Relaxed crystal structures

Na12O5Cl2 (I4/mmm), relaxed in r2SCAN+rVV10:
{"group": "I4/mmm", "cell": {"a": 3.996, "c": 38.209}, "sites": [["O", "2a", 0, 0, 0], ["Na", "8g", 0, 0.5, 0.0354], ["O", "4e", 0, 0, 0.4292], ["Na", "8g", 0, 0.5, 0.1062], ["O", "4e", 0, 0, 0.1416], ["Na", "8g", 0, 0.5, 0.1776], ["Cl", "4e", 0, 0, 0.2814]]}

Na4OCl2 (I4/mmm), relaxed in r2SCAN+rVV10:
{"group": "I4/mmm", "cell": {"a": 4.456, "c": 13.363}, "sites": [["O", "2a", 0, 0, 0], ["Na", "8g", 0, 0.5, 0.102], ["Cl", "4e", 0, 0, 0.3006]]}

Na2B3O (I4/mmm), relaxed in r2SCAN+rVV10:
{"group": "I4/mmm", "cell": {"a": 4.364, "c": 12.562}, "sites": [["B", "8i", 0.2942, 0, 0], ["B", "4e", 0, 0, 0.0988], ["O", "4e", 0, 0, 0.2121], ["Na", "4d", 0, 0.5, 0.25], ["Na", "4e", 0, 0, 0.3925]]}

NaLiB3O (I4/mmm), relaxed in r2SCAN+rVV10:
{"group": "I4/mmm", "cell": {"a": 4.207, "c": 12.459}, "sites": [["B", "8i", 0.2968, 0, 0], ["B", "4e", 0, 0, 0.0992], ["O", "4e", 0, 0, 0.2149], ["Li", "4d", 0, 0.5, 0.25], ["Na", "4e", 0, 0, 0.3909]]}

Na3B3OBr (I4/mmm), relaxed in r2SCAN+rVV10:
{"group": "I4/mmm", "cell": {"a": 4.326, "c": 25.705}, "sites": [["B", "8i", 0.2946, 0, 0], ["B", "4e", 0, 0, 0.0485], ["O", "4e", 0, 0, 0.1044], ["Na", "8g", 0, 0.5, 0.1397], ["Na", "4e", 0, 0, 0.4479], ["Br", "4e", 0, 0, 0.2981]]}

Na2B3 (I4/mmm), relaxed in r2SCAN+rVV10:
{"group": "I4/mmm", "cell": {"a": 4.28, "c": 13.036}, "sites": [["B", "8i", 0.2927, 0, 0], ["B", "4e", 0, 0, 0.0988], ["Na", "4d", 0, 0.5, 0.25], ["Na", "4e", 0, 0, 0.3985]]}

Na2NiO2 (I4/mmm), relaxed in r2SCAN+rVV10:
{"group": "I4/mmm", "cell": {"a": 3.371, "c": 11.989}, "sites": [["Ni", "2a", 0, 0, 0], ["O", "4e", 0, 0, 0.1414], ["Na", "4e", 0, 0, 0.3362]]}

Na2B3O (Cmmm), relaxed in r2SCAN+rVV10:
{"group": "Cmmm", "cell": {"a": 4.233, "b": 16.279, "c": 4.281}, "sites": [["B", "4g", 0.2962, 0, 0], ["B", "4k", 0, 0, 0.2961], ["B", "4i", 0, 0.0764, 0], ["O", "4i", 0, 0.1644, 0], ["Na", "4i", 0, 0.3007, 0], ["Na", "4j", 0, 0.4159, 0.5]]}

Na2B3O (Cmcm), relaxed in r2SCAN+rVV10:
{"group": "Cmcm", "cell": {"a": 4.107, "b": 23.029, "c": 2.887}, "sites": [["B", "4c", 0, 0.0232, 0.25], ["B", "4c", 0, 0.0949, 0.25], ["B", "4c", 0, 0.8578, 0.25], ["O", "4c", 0, 0.8004, 0.25], ["Na", "4c", 0, 0.4394, 0.25], ["Na", "4c", 0, 0.7032, 0.25]]}
